Relaxed structures from a DFT study of the midpoint of the slip by 1/6[11-2] on (111) in a random fcc Cu0.917Si0.083 alloy

They can include metastable forms and reference structures, such as a clean host or a free molecule. Learned potentials proposed many of the starting structures, and made any amorphous part.

The alloy (Cu66Si6), relaxed in r2SCAN with the slip held at 50% of its length:
72
Lattice="7.6004 -4.3881 0 0 8.7761 0 -0.6334 0.3657 12.4661" pbc="T T T"
Cu 1.867 -1.066 1.123
Cu 3.152 1.075 1.121
Cu 4.454 -1.112 1.218
Cu 6.974 -1.073 1.185
Cu 0.583 1.12 1.228
Si 5.717 1.084 1.219
Cu 4.427 3.233 1.152
Cu 1.896 3.294 1.185
Cu 6.942 3.278 1.21
Cu 0.627 5.499 1.176
Cu 3.16 5.47 1.163
Cu 5.692 5.475 1.206
Cu 3.132 -0.375 3.225
Cu 1.896 1.828 3.246
Cu 4.425 1.801 3.212
Cu 3.178 4.029 3.247
Cu 1.901 6.226 3.225
Si 4.383 6.187 3.188
Cu 6.918 -2.556 3.312
Cu 5.683 -0.394 3.282
Cu 6.959 1.806 3.259
Cu 0.658 4.019 3.254
Cu 5.685 4.02 3.264
Cu 0.615 8.411 3.258
Cu 3.197 -1.822 5.286
Cu 6.965 0.344 5.341
Cu 1.919 0.363 5.304
Cu 4.437 0.389 5.327
Cu 0.637 2.551 5.335
Cu 3.203 2.582 5.285
Cu 5.712 2.563 5.315
Cu 1.903 4.751 5.329
Cu 4.471 4.807 5.312
Cu 0.646 6.918 5.297
Cu 6.992 -4.023 5.359
Si 5.716 -1.783 5.378
Cu 5.749 -3.292 7.416
Cu 1.918 -1.107 7.381
Cu 4.435 -1.089 7.372
Cu 7.002 -1.136 7.437
Si 0.719 1.047 7.356
Cu 3.184 1.106 7.392
Cu 5.713 1.111 7.407
Cu 1.922 3.28 7.367
Cu 4.458 3.307 7.374
Cu 6.992 3.282 7.384
Cu 0.638 5.47 7.394
Cu 3.167 5.48 7.389
Cu 4.424 -2.552 9.449
Cu 0.612 -0.325 9.441
Cu 1.839 1.832 9.429
Cu 4.442 1.844 9.447
Cu 3.162 4.024 9.438
Cu 1.901 6.21 9.436
Si 6.882 -2.515 9.534
Cu 3.168 -0.351 9.491
Cu 5.686 -0.351 9.468
Cu 6.963 1.843 9.463
Cu 0.625 4.028 9.477
Cu 5.689 4.031 9.493
Cu 3.172 -1.813 11.528
Si 1.928 0.337 11.502
Cu 6.989 0.377 11.523
Cu 0.629 2.537 11.543
Cu 3.124 2.556 11.458
Cu 6.979 4.745 11.547
Cu 1.898 4.757 11.519
Cu 4.404 4.761 11.545
Cu 0.652 6.962 11.486
Cu 5.693 -1.832 11.553
Cu 4.443 0.385 11.582
Cu 5.686 2.551 11.566

The alloy (Cu66Si6), relaxed in r2SCAN with the slip held at 50% of its length:
72
Lattice="7.6004 -4.3881 0 0 8.7761 0 0 -0.7313 12.4617" pbc="T T T"
Cu 2.516 -1.453 1.092
Cu 5.091 -1.431 1.12
Cu 7.595 -1.45 1.135
Cu 1.241 0.723 1.127
Cu 3.781 0.721 1.093
Si 6.333 0.734 1.094
Cu 2.523 2.933 1.117
Cu 5.05 2.87 1.088
Cu 7.576 2.883 1.118
Cu 1.268 5.127 1.103
Cu 3.798 5.128 1.12
Cu 6.32 -3.674 1.166
Cu 3.778 -1.472 3.214
Cu 2.534 0.74 3.238
Cu 5.076 0.713 3.181
Cu 7.577 0.71 3.2
Cu 1.277 2.921 3.245
Cu 3.799 2.939 3.243
Cu 6.317 2.943 3.24
Cu 2.525 5.124 3.234
Si 5.012 5.083 3.194
Cu 1.255 7.329 3.235
Cu 7.578 -3.658 3.293
Cu 6.307 -1.535 3.29
Cu 2.55 -0.737 5.292
Cu 5.071 -0.703 5.304
Cu 7.598 -0.745 5.315
Cu 1.271 1.454 5.326
Cu 3.837 1.479 5.274
Cu 6.346 1.469 5.289
Cu 2.535 3.65 5.323
Cu 5.105 3.705 5.295
Cu 1.27 5.821 5.273
Cu 3.834 5.859 5.277
Cu 0.026 8.045 5.34
Si 6.355 -2.882 5.368
Si 1.356 -0.051 7.342
Cu 5.07 -2.183 7.356
Cu 3.817 0.006 7.377
Cu 6.347 0.016 7.385
Cu 0.036 2.163 7.418
Cu 2.556 2.181 7.358
Cu 5.09 2.21 7.357
Cu 1.269 4.37 7.376
Cu 3.801 4.38 7.375
Cu 6.38 4.391 7.393
Cu 0.025 6.573 7.362
Cu 2.549 6.568 7.361
Cu 6.324 -1.453 9.448
Cu 2.479 0.734 9.422
Cu 5.075 0.752 9.422
Cu 3.792 2.924 9.432
Cu 0.002 5.135 9.443
Cu 2.531 5.111 9.419
Cu 5.052 5.126 9.438
Cu 1.248 7.353 9.426
Si 7.52 -3.612 9.492
Cu 3.792 -1.453 9.469
Cu 1.254 2.936 9.477
Cu 6.325 2.942 9.462
Cu 6.33 -2.952 11.53
Si 2.557 -0.739 11.534
Cu 5.076 -0.725 11.509
Cu 7.598 -0.71 11.539
Cu 3.761 1.45 11.467
Cu 1.259 1.453 11.513
Cu 6.331 1.46 11.507
Cu 5.044 3.641 11.532
Cu 2.533 3.666 11.51
Cu 1.293 5.883 11.472
Cu 3.808 5.853 11.513
Cu 0.005 8.043 11.519

The alloy (Cu66Si6), relaxed in r2SCAN with the slip held at 50% of its length:
72
Lattice="7.6004 -4.3881 0 0 8.7761 0 0.6334 0.3657 12.4514" pbc="T T T"
Cu 5.089 -1.468 1.139
Cu 7.611 -1.448 1.116
Cu 1.249 0.732 1.105
Cu 3.788 0.719 1.088
Si 6.331 0.717 1.13
Cu 2.526 2.936 1.103
Cu 5.05 2.886 1.079
Cu 7.565 2.898 1.111
Cu 1.254 5.13 1.097
Cu 3.79 5.118 1.099
Cu 6.337 5.119 1.124
Cu 2.504 7.324 1.076
Cu 5.066 1.433 3.148
Si 5.003 5.806 3.115
Cu 7.573 -2.909 3.231
Cu 3.763 -0.756 3.156
Cu 6.324 -0.76 3.218
Cu 2.537 1.459 3.16
Cu 7.594 1.459 3.173
Cu 3.801 3.649 3.163
Cu 1.296 3.659 3.179
Cu 6.309 3.665 3.168
Cu 2.527 5.852 3.153
Cu 1.241 8.056 3.17
Cu 4.463 -1.838 5.237
Si 7.006 -1.774 5.344
Cu 0.657 0.377 5.321
Cu 3.192 0.357 5.273
Cu 5.712 0.38 5.304
Cu 1.907 2.549 5.305
Cu 4.466 2.568 5.265
Cu 6.976 2.575 5.288
Cu 0.629 4.744 5.307
Cu 3.16 4.745 5.295
Cu 5.734 4.807 5.261
Cu 1.896 6.927 5.272
Cu 3.189 -1.111 7.345
Cu 5.699 -1.097 7.333
Si 1.99 1.045 7.311
Cu 3.192 3.282 7.343
Cu 5.723 3.309 7.342
Cu 4.435 5.474 7.347
Cu 0.659 7.675 7.349
Cu 7.005 -3.289 7.37
Cu 4.452 1.102 7.364
Cu 6.982 1.115 7.372
Cu 0.665 3.257 7.39
Cu 1.908 5.472 7.363
Cu 5.685 -2.555 9.417
Cu 6.955 -0.351 9.425
Cu 1.885 -0.323 9.401
Cu 3.114 1.831 9.399
Cu 5.705 1.847 9.409
Cu 4.424 4.021 9.416
Cu 6.958 4.036 9.444
Cu 0.636 6.232 9.423
Cu 3.169 6.207 9.402
Cu 4.43 -0.356 9.453
Si 0.55 1.874 9.463
Cu 1.881 4.031 9.451
Cu 4.444 -1.825 11.496
Cu 6.966 -1.845 11.497
Cu 0.641 0.36 11.493
Si 3.192 0.356 11.507
Cu 5.712 0.368 11.513
Cu 1.892 2.548 11.485
Cu 4.396 2.547 11.451
Cu 6.961 2.552 11.491
Cu 5.68 4.738 11.51
Cu 0.628 4.782 11.521
Cu 3.162 4.761 11.489
Cu 1.924 6.979 11.451

The alloy (Cu66Si6), relaxed in r2SCAN with the slip held at 50% of its length:
72
Lattice="7.6004 -4.3881 0 0 8.7761 0 -0.6334 0.3657 12.4676" pbc="T T T"
Cu 5.079 -1.466 1.092
Cu 1.247 0.733 1.089
Cu 3.791 0.723 1.078
Si 6.327 0.72 1.091
Cu 0.008 2.936 1.082
Cu 2.53 2.937 1.088
Cu 5.057 2.888 1.055
Cu 1.26 5.126 1.081
Cu 3.784 5.117 1.062
Cu 6.332 5.116 1.091
Cu -0.031 7.284 1.09
Cu 2.507 7.326 1.063
Cu 3.773 -0.749 3.147
Cu 5.07 1.448 3.132
Cu 3.812 3.656 3.142
Cu -0.005 5.831 3.147
Cu 2.53 5.849 3.144
Si 5.006 5.823 3.066
Cu 6.307 -0.748 3.156
Cu -0.045 1.469 3.205
Cu 2.525 1.459 3.151
Cu 1.288 3.643 3.159
Cu 6.331 3.662 3.151
Cu 1.242 8.049 3.158
Cu 3.837 -2.198 5.201
Si 6.336 -2.137 5.224
Cu 2.569 -0.017 5.205
Cu 5.074 0.022 5.236
Cu 3.827 2.21 5.196
Cu 6.348 2.21 5.212
Cu -0.009 4.375 5.218
Cu 2.534 4.377 5.229
Cu 5.098 4.435 5.178
Cu 1.28 6.562 5.209
Cu 0.031 0.014 5.277
Cu 1.274 2.176 5.253
Cu 5.755 -3.282 7.307
Cu 4.403 -1.076 7.344
Cu 3.192 1.108 7.338
Cu 1.921 3.276 7.349
Cu 4.464 3.312 7.318
Cu 0.64 5.46 7.343
Cu 3.172 5.478 7.336
Cu 1.907 7.666 7.345
Cu 6.99 -1.135 7.354
Si 0.737 1.041 7.364
Cu 5.72 1.11 7.353
Cu 6.997 3.278 7.352
Si 6.886 -2.52 9.427
Cu 3.158 -0.351 9.448
Cu 0.623 -0.333 9.418
Cu 5.688 -0.35 9.413
Cu 1.862 1.829 9.411
Cu 6.965 1.841 9.419
Cu 4.44 1.857 9.392
Cu 0.605 4.025 9.438
Cu 3.157 4.026 9.404
Cu 5.692 4.049 9.421
Cu 1.894 6.202 9.39
Cu 4.422 6.221 9.391
Cu 3.134 2.547 11.448
Cu 6.973 -4.026 11.486
Cu 3.177 -1.829 11.473
Cu 5.698 -1.847 11.472
Si 1.926 0.356 11.516
Cu 4.444 0.372 11.494
Cu 6.961 0.394 11.514
Cu 0.624 2.549 11.48
Cu 5.698 2.56 11.476
Cu 4.411 4.738 11.492
Cu 1.89 4.756 11.475
Cu 0.661 6.974 11.452

The alloy (Cu66Si6), relaxed in r2SCAN with the slip held at 50% of its length:
72
Lattice="7.6004 -4.3881 0 0 8.7761 0 0 -0.7313 12.4642" pbc="T T T"
Cu 2.507 -1.446 1.038
Cu 3.787 0.724 1.048
Cu 5.051 2.885 1.038
Cu 6.329 -3.665 1.079
Cu 5.084 -1.468 1.093
Cu 1.251 0.733 1.063
Si 6.326 0.72 1.076
Cu 0.012 2.938 1.073
Cu 2.533 2.938 1.072
Cu 7.563 2.895 1.078
Cu 1.259 5.126 1.069
Cu 3.789 5.12 1.057
Si 5.018 -2.951 3.077
Cu 1.243 -0.731 3.128
Cu 3.767 -0.739 3.123
Cu 5.064 1.441 3.109
Cu 7.587 1.442 3.13
Cu 2.525 1.46 3.129
Cu 1.294 3.651 3.142
Cu 3.814 3.664 3.137
Cu 6.319 3.658 3.139
Cu 2.531 5.855 3.123
Cu 7.559 -2.926 3.177
Cu 6.313 -0.763 3.161
Cu 3.835 -2.191 5.175
Cu 0.025 -0.002 5.237
Cu 2.55 -0.008 5.189
Cu 5.071 0.021 5.216
Cu 7.598 -0.005 5.2
Cu 1.271 2.186 5.209
Cu 3.828 2.214 5.175
Cu 6.34 2.202 5.192
Cu 2.538 4.381 5.22
Cu 5.112 4.441 5.202
Cu 1.279 6.557 5.179
Si 6.351 -2.155 5.265
Si 1.338 0.703 7.225
Cu 6.408 -3.659 7.313
Cu 2.55 -1.472 7.267
Cu 5.076 -1.47 7.264
Cu 3.81 0.73 7.27
Cu 6.343 0.746 7.281
Cu 0.027 2.941 7.27
Cu 2.537 2.902 7.274
Cu 5.086 2.928 7.254
Cu 1.282 5.11 7.272
Cu 3.808 5.1 7.276
Cu 0.033 7.288 7.257
Cu 2.456 0.741 9.349
Si 7.539 -3.636 9.441
Cu 6.326 -1.456 9.4
Cu 3.791 -1.439 9.419
Cu 7.593 0.743 9.393
Cu 5.064 0.75 9.38
Cu 3.796 2.937 9.389
Cu 1.245 2.953 9.433
Cu 6.335 2.95 9.398
Cu 2.534 5.118 9.382
Cu 5.058 5.134 9.391
Cu 1.256 7.312 9.42
Cu 3.76 1.447 11.413
Cu 1.289 5.867 11.449
Cu 6.332 -2.943 11.468
Si 2.561 -0.733 11.466
Cu 5.078 -0.73 11.485
Cu 7.593 -0.704 11.494
Cu 1.26 1.458 11.457
Cu 6.327 1.46 11.456
Cu 5.047 3.64 11.477
Cu 2.533 3.664 11.468
Cu 3.811 5.857 11.464
Cu 0.006 8.038 11.474

The alloy (Cu66Si6), relaxed in r2SCAN with the slip held at 50% of its length:
72
Lattice="7.6004 -4.3881 0 0 8.7761 0 0.6334 0.3657 12.4611" pbc="T T T"
Cu 3.782 0.724 1.028
Cu 5.056 2.889 1.034
Cu 7.57 2.898 1.042
Cu 1.261 5.129 1.043
Cu 3.786 5.119 1.04
Cu 2.5 7.322 1.019
Cu 5.089 -1.464 1.073
Cu 7.611 -1.448 1.067
Cu 1.239 0.721 1.059
Si 6.322 0.715 1.064
Cu 2.54 2.946 1.08
Cu 6.336 5.114 1.057
Si 5.021 5.825 3.048
Cu 6.313 -0.759 3.149
Cu 3.766 -0.743 3.102
Cu 5.056 1.441 3.092
Cu 7.587 1.439 3.108
Cu 2.522 1.46 3.115
Cu 1.292 3.655 3.137
Cu 3.818 3.667 3.13
Cu 6.327 3.657 3.115
Cu 2.532 5.851 3.103
Cu 1.241 8.041 3.118
Cu 7.561 -2.921 3.164
Si 6.355 -2.148 5.248
Cu 2.55 -0.005 5.171
Cu 5.067 0.022 5.199
Cu 7.595 -0.018 5.207
Cu 1.27 2.187 5.207
Cu 3.828 2.216 5.162
Cu 6.34 2.199 5.168
Cu 2.538 4.383 5.21
Cu 5.115 4.442 5.177
Cu 7.627 4.393 5.219
Cu 1.278 6.551 5.157
Cu 3.836 6.584 5.153
Cu 5.069 -1.455 7.242
Si 1.362 0.691 7.222
Cu 5.088 2.942 7.232
Cu 7.615 2.907 7.22
Cu 2.555 7.303 7.238
Cu 7.645 -1.496 7.304
Cu 3.811 0.741 7.269
Cu 6.346 0.747 7.27
Cu 2.55 2.907 7.261
Cu 1.271 5.101 7.262
Cu 3.803 5.113 7.25
Cu 6.383 5.121 7.284
Cu 1.216 8.074 9.243
Cu 6.335 -0.718 9.318
Cu 5.084 1.484 9.3
Cu 7.616 1.479 9.334
Cu 3.792 3.666 9.299
Cu 6.314 3.667 9.349
Cu 2.531 5.854 9.292
Cu 5.051 5.867 9.326
Si 7.52 -2.903 9.356
Cu 3.788 -0.707 9.37
Cu 2.485 1.458 9.364
Cu 1.26 3.663 9.383
Cu 6.979 -1.848 11.435
Cu 0.641 0.364 11.401
Cu 4.41 2.552 11.409
Cu 3.15 4.755 11.426
Cu 1.915 6.981 11.382
Cu 4.435 -1.826 11.463
Si 3.186 0.375 11.472
Cu 5.7 0.359 11.451
Cu 6.958 2.542 11.454
Cu 1.927 2.559 11.504
Cu 5.673 4.739 11.472
Cu 0.625 4.77 11.487

The alloy (Cu66Si6), relaxed in r2SCAN with the slip held at 50% of its length:
72
Lattice="7.6002 -4.388 0 0 8.7759 0 -0.6334 0.3657 12.4684" pbc="T T T"
Cu 5.712 1.107 1.139
Cu 5.721 -3.278 1.205
Cu 4.449 -1.086 1.157
Cu 6.967 -1.082 1.211
Cu 0.642 1.089 1.176
Cu 3.16 1.086 1.174
Cu 1.903 3.284 1.187
Cu 4.432 3.302 1.183
Cu 6.98 3.28 1.186
Cu 3.187 5.482 1.171
Cu 1.907 7.637 1.191
Si 0.685 5.458 1.265
Cu 4.45 -2.551 3.232
Cu 3.166 -0.373 3.242
Si 1.903 1.789 3.209
Cu 4.417 1.82 3.24
Cu 6.948 1.821 3.218
Cu 6.982 -2.566 3.259
Cu 0.624 -0.359 3.265
Cu 5.684 -0.367 3.27
Cu 0.646 4.011 3.274
Cu 3.165 4.006 3.274
Cu 5.693 4.019 3.255
Cu 1.903 6.196 3.269
Cu 5.699 -1.843 5.319
Cu 1.885 0.366 5.283
Cu 4.448 0.352 5.339
Cu 6.976 0.362 5.338
Cu 0.625 2.564 5.291
Cu 3.158 2.557 5.31
Cu 5.711 2.551 5.305
Cu 4.413 4.74 5.329
Cu 6.941 4.739 5.342
Cu 0.631 6.941 5.324
Cu 3.161 6.923 5.294
Si 1.888 4.784 5.358
Si 3.102 1.073 7.284
Cu 1.899 -1.071 7.396
Cu 4.42 -1.112 7.366
Cu 6.938 -1.111 7.4
Cu 0.624 1.102 7.386
Cu 5.67 1.09 7.421
Cu 4.416 3.249 7.41
Cu 1.868 3.306 7.351
Cu 6.969 3.29 7.392
Cu 0.611 5.499 7.416
Cu 3.151 5.484 7.39
Cu 5.684 5.47 7.398
Cu 3.19 -0.326 9.425
Cu 1.932 1.839 9.416
Si 4.42 1.837 9.44
Cu 6.976 -2.566 9.46
Cu 4.437 -2.544 9.454
Cu 5.722 -0.377 9.475
Cu 6.926 1.83 9.515
Cu 0.631 4.03 9.467
Cu 3.158 4.045 9.451
Cu 5.672 4.017 9.469
Cu 1.894 6.236 9.467
Cu 0.632 8.405 9.47
Cu 3.181 -1.796 11.502
Cu 5.72 -1.805 11.54
Cu 1.895 0.357 11.532
Cu 4.46 0.412 11.482
Cu 0.658 2.546 11.507
Cu 3.2 2.567 11.503
Cu 1.937 4.744 11.516
Cu 4.438 4.795 11.549
Cu 6.959 4.757 11.523
Cu 7.008 0.385 11.609
Si 5.719 2.626 11.562
Cu 0.628 6.927 11.566

The alloy (Cu66Si6), relaxed in r2SCAN with the slip held at 50% of its length:
72
Lattice="7.6002 -4.388 0 0 8.7759 0 0 -0.7313 12.4634" pbc="T T T"
Cu 6.356 -3.636 1.129
Cu 2.533 -1.514 1.101
Cu 5.085 -1.464 1.097
Cu 1.288 0.727 1.146
Cu 3.782 0.712 1.149
Cu 6.332 0.734 1.096
Cu 0.017 2.945 1.119
Cu 2.544 2.946 1.085
Cu 5.078 2.929 1.109
Si 1.299 5.097 1.127
Cu 3.812 5.121 1.111
Cu 0.017 7.296 1.144
Cu 3.806 -1.462 3.229
Cu 0.004 0.727 3.246
Si 2.536 0.684 3.235
Cu 5.062 0.728 3.244
Cu 7.596 0.738 3.187
Cu 3.791 2.9 3.246
Cu 2.517 5.101 3.215
Cu 5.076 5.118 3.223
Cu 6.33 -1.468 3.252
Cu 1.281 2.887 3.252
Cu 6.317 2.932 3.253
Cu 1.266 7.336 3.262
Cu 6.326 -2.945 5.307
Cu 2.526 -0.728 5.28
Cu 5.084 -0.747 5.327
Cu 1.252 1.471 5.283
Cu 3.793 1.464 5.304
Cu 6.35 1.452 5.294
Cu 5.045 3.637 5.322
Cu 7.575 3.643 5.33
Cu 0.009 3.658 5.31
Si 2.519 3.69 5.309
Cu 1.269 5.847 5.304
Cu 3.789 5.82 5.272
Cu 5.046 -2.212 7.349
Si 3.743 -0.023 7.279
Cu 2.503 2.213 7.329
Cu 7.566 -2.206 7.38
Cu 1.257 0.011 7.372
Cu 6.301 -0.007 7.405
Cu 5.052 2.149 7.409
Cu 1.247 4.399 7.384
Cu 3.783 4.383 7.366
Cu 6.315 4.369 7.386
Cu 0.006 6.582 7.374
Cu 2.533 6.61 7.379
Cu 3.824 -1.418 9.419
Cu 0.003 0.72 9.446
Cu 2.57 0.746 9.398
Cu 1.264 2.925 9.437
Cu 3.782 2.952 9.438
Cu 2.525 5.142 9.439
Cu 5.063 5.127 9.43
Cu 6.342 -1.475 9.452
Si 5.07 0.742 9.452
Cu 7.566 0.732 9.478
Cu 6.312 2.911 9.465
Cu 1.268 7.319 9.453
Cu 6.351 -2.912 11.508
Cu 2.534 -0.732 11.522
Cu 5.094 -0.686 11.495
Cu 1.285 1.441 11.492
Cu 3.83 1.474 11.487
Cu 0.031 3.662 11.539
Cu 2.543 3.671 11.505
Cu 5.076 3.69 11.526
Cu 1.265 5.845 11.522
Cu 3.827 5.884 11.48
Cu 0.003 8.044 11.525
Si 6.364 1.524 11.579

The alloy (Cu66Si6), relaxed in r2SCAN with the slip held at 50% of its length:
72
Lattice="7.6002 -4.388 0 0 8.7759 0 0.6334 0.3657 12.4644" pbc="T T T"
Cu 5.074 -1.46 1.062
Cu 7.598 -1.452 1.064
Cu 1.276 0.728 1.103
Cu 3.8 0.718 1.096
Cu 6.339 0.735 1.096
Cu 2.562 2.918 1.095
Cu 5.086 2.935 1.106
Cu 7.624 2.922 1.126
Si 1.304 5.104 1.142
Cu 3.802 5.118 1.125
Cu 6.35 5.14 1.118
Cu 2.528 7.262 1.092
Cu 3.804 -0.749 3.12
Si 2.525 1.438 3.097
Cu 1.232 3.643 3.103
Cu 5.1 5.852 3.139
Cu 7.63 -2.928 3.18
Cu 6.309 -0.738 3.174
Cu 5.038 1.465 3.185
Cu 7.587 1.455 3.157
Cu 3.787 3.637 3.245
Cu 6.342 3.654 3.176
Cu 2.537 5.822 3.225
Cu 1.288 8.057 3.208
Cu 4.408 -1.851 5.249
Cu 3.144 0.374 5.201
Cu 1.903 2.56 5.19
Cu 6.949 -1.842 5.287
Cu 0.594 0.353 5.33
Cu 5.713 0.358 5.302
Cu 6.983 2.552 5.285
Cu 0.649 4.737 5.285
Cu 5.672 4.744 5.297
Si 3.158 4.768 5.339
Cu 1.894 6.937 5.325
Cu 4.467 2.57 5.352
Cu 5.681 -1.112 7.332
Cu 1.902 1.107 7.335
Si 4.373 1.062 7.25
Cu 0.606 3.274 7.344
Cu 3.123 3.299 7.321
Cu 4.41 5.48 7.348
Cu 6.949 -3.303 7.373
Cu 3.167 -1.064 7.361
Cu 6.936 1.092 7.382
Cu 5.694 3.259 7.419
Cu 1.872 5.49 7.381
Cu 0.636 7.685 7.373
Cu 5.693 -2.555 9.413
Cu 1.903 -0.356 9.436
Cu 6.982 -0.38 9.423
Cu 4.458 -0.327 9.397
Cu 0.643 1.818 9.415
Cu 3.206 1.837 9.379
Si 5.704 1.837 9.432
Cu 1.896 4.024 9.429
Cu 4.409 4.052 9.432
Cu 3.156 6.236 9.427
Cu 6.943 4.015 9.464
Cu 0.596 6.223 9.462
Cu 4.456 -1.8 11.463
Cu 6.988 -1.822 11.477
Cu 0.636 0.367 11.506
Cu 3.171 0.359 11.505
Cu 5.735 0.408 11.468
Cu 1.927 2.54 11.463
Cu 4.466 2.573 11.467
Cu 0.662 4.767 11.522
Cu 3.172 4.769 11.518
Cu 5.701 4.788 11.526
Cu 1.895 6.945 11.506
Si 6.993 2.622 11.571

The alloy (Cu66Si6), relaxed in r2SCAN with the slip held at 50% of its length:
72
Lattice="7.6002 -4.388 0 0 8.7759 0 -0.6334 0.3657 12.4649" pbc="T T T"
Cu 6.351 -3.632 1.103
Cu 5.072 -1.459 1.064
Cu 1.278 0.729 1.079
Cu 3.792 0.714 1.087
Cu 6.338 0.735 1.086
Cu 0.01 2.944 1.065
Cu 2.555 2.911 1.09
Cu 5.09 2.936 1.075
Si 1.298 5.096 1.116
Cu 3.809 5.114 1.097
Cu 0.023 7.308 1.112
Cu 2.531 7.271 1.065
Cu 5.085 -2.93 3.141
Cu 3.803 -0.743 3.136
Si 2.543 1.425 3.128
Cu 0.012 1.459 3.143
Cu 1.272 3.654 3.138
Cu -0.02 5.848 3.148
Cu 2.519 5.842 3.149
Cu 1.269 -0.716 3.169
Cu 6.326 -0.747 3.154
Cu 5.043 1.458 3.159
Cu 3.8 3.63 3.193
Cu 6.328 3.653 3.161
Cu 6.329 -2.211 5.23
Cu 2.536 0 5.192
Cu 5.112 -0.026 5.213
Cu 1.257 2.189 5.153
Cu 6.332 2.18 5.227
Cu 0.031 4.378 5.231
Si 2.524 4.432 5.194
Cu 1.256 6.583 5.233
Cu 3.789 6.568 5.18
Cu -0.042 8.766 5.233
Cu 3.784 2.191 5.269
Cu 5.028 4.374 5.251
Cu 1.879 3.315 7.249
Cu 1.899 -1.077 7.346
Cu 4.42 -1.12 7.304
Cu 0.624 1.118 7.331
Si 3.098 1.058 7.267
Cu 3.149 5.47 7.309
Cu 6.943 -1.098 7.351
Cu 5.652 1.087 7.367
Cu 4.428 3.247 7.411
Cu 6.97 3.291 7.35
Cu 0.588 5.511 7.381
Cu 5.702 5.467 7.362
Cu 1.939 1.85 9.346
Cu 6.971 -2.567 9.419
Cu 0.637 -0.356 9.417
Cu 5.71 -0.379 9.41
Cu 3.195 -0.327 9.38
Si 4.437 1.832 9.422
Cu 0.636 4.025 9.408
Cu 5.68 4.011 9.443
Cu 3.145 4.051 9.406
Cu 1.893 6.234 9.41
Cu 4.425 6.219 9.392
Cu 6.923 1.832 9.457
Cu 3.191 -1.795 11.446
Cu 0.661 2.54 11.448
Cu 5.717 -1.818 11.471
Cu 1.903 0.364 11.478
Cu 4.47 0.409 11.461
Cu 6.996 0.375 11.51
Cu 3.196 2.574 11.453
Cu 6.966 4.75 11.491
Cu 1.906 4.765 11.499
Cu 4.436 4.79 11.501
Cu 0.631 6.943 11.485
Si 5.731 2.62 11.556

The alloy (Cu66Si6), relaxed in r2SCAN with the slip held at 50% of its length:
72
Lattice="7.6002 -4.388 0 0 8.7759 0 0 -0.7313 12.4707" pbc="T T T"
Cu 5.089 2.932 1.042
Cu 6.349 -3.631 1.08
Cu 2.531 -1.502 1.059
Cu 5.078 -1.454 1.052
Cu 1.27 0.727 1.056
Cu 3.789 0.714 1.066
Cu 6.342 0.736 1.065
Cu 0.01 2.947 1.053
Cu 2.55 2.907 1.063
Si 1.305 5.094 1.106
Cu 3.811 5.111 1.081
Cu 0.02 7.31 1.085
Cu 5.084 -2.921 3.117
Cu 1.264 -0.721 3.15
Cu 3.801 -0.746 3.127
Si 2.533 1.422 3.093
Cu 0.015 1.463 3.13
Cu 5.05 1.455 3.13
Cu 7.586 1.46 3.12
Cu 1.275 3.651 3.135
Cu 6.326 3.653 3.135
Cu 2.526 5.833 3.147
Cu 6.323 -0.737 3.152
Cu 3.798 3.632 3.152
Cu 7.575 -4.402 5.218
Cu 3.789 -2.223 5.185
Cu 6.333 -2.21 5.198
Cu 2.526 -0.003 5.168
Cu 5.085 -0.016 5.229
Cu 1.265 2.205 5.159
Cu 3.788 2.195 5.188
Cu 6.343 2.182 5.195
Cu 0.007 4.385 5.22
Si 2.514 4.413 5.244
Cu 5.044 4.381 5.194
Cu 1.267 6.577 5.218
Cu 1.257 0.735 7.249
Si 3.75 0.742 7.156
Cu 2.516 2.922 7.246
Cu 6.322 -3.676 7.27
Cu 5.044 -1.495 7.253
Cu 7.576 -1.489 7.267
Cu 2.54 -1.426 7.284
Cu 6.284 0.718 7.331
Cu 5.057 2.922 7.261
Cu 7.593 2.921 7.278
Cu 1.238 5.119 7.304
Cu 3.775 5.111 7.279
Cu 2.597 0.748 9.32
Cu 3.815 -1.478 9.428
Cu 6.331 -1.462 9.388
Cu 0.013 0.734 9.385
Si 5.053 0.705 9.392
Cu 7.561 0.746 9.449
Cu 6.306 2.908 9.414
Cu 1.263 2.952 9.394
Cu 3.783 2.978 9.394
Cu 2.523 5.145 9.417
Cu 5.073 5.124 9.389
Cu 1.272 7.325 9.396
Cu 1.292 1.445 11.424
Cu 3.833 1.482 11.423
Cu 6.355 -2.91 11.458
Cu 2.534 -0.731 11.47
Cu 5.102 -0.689 11.455
Si 6.363 1.527 11.526
Cu 0.024 3.669 11.498
Cu 2.533 3.664 11.492
Cu 5.076 3.691 11.48
Cu 7.599 3.655 11.466
Cu 1.265 5.848 11.481
Cu 3.826 5.866 11.471
